Relaxed crystal structures

KSb (P21/c), relaxed in r2SCAN:
{"group": "P2_1/c", "cell": {"a": 7.229, "b": 6.991, "c": 13.477, "beta": 115.01}, "sites": [["K", "4e", 0.2197, 0.0999, 0.3306], ["K", "4e", 0.2424, 0.6674, 0.5332], ["Sb", "4e", 0.3211, 0.1676, 0.6232], ["Sb", "4e", 0.3218, 0.5993, 0.2862]]}

Bi10Te3 (R-3m), relaxed in r2SCAN:
{"group": "R-3m", "cell": {"a": 4.524, "c": 78.306}, "sites": [["Te", "3a", 0, 0, 0], ["Te", "6c", 0, 0, 0.0712], ["Bi", "6c", 0, 0, 0.1563], ["Bi", "6c", 0, 0, 0.2308], ["Bi", "6c", 0, 0, 0.3099], ["Bi", "6c", 0, 0, 0.3828], ["Bi", "6c", 0, 0, 0.4566]]}
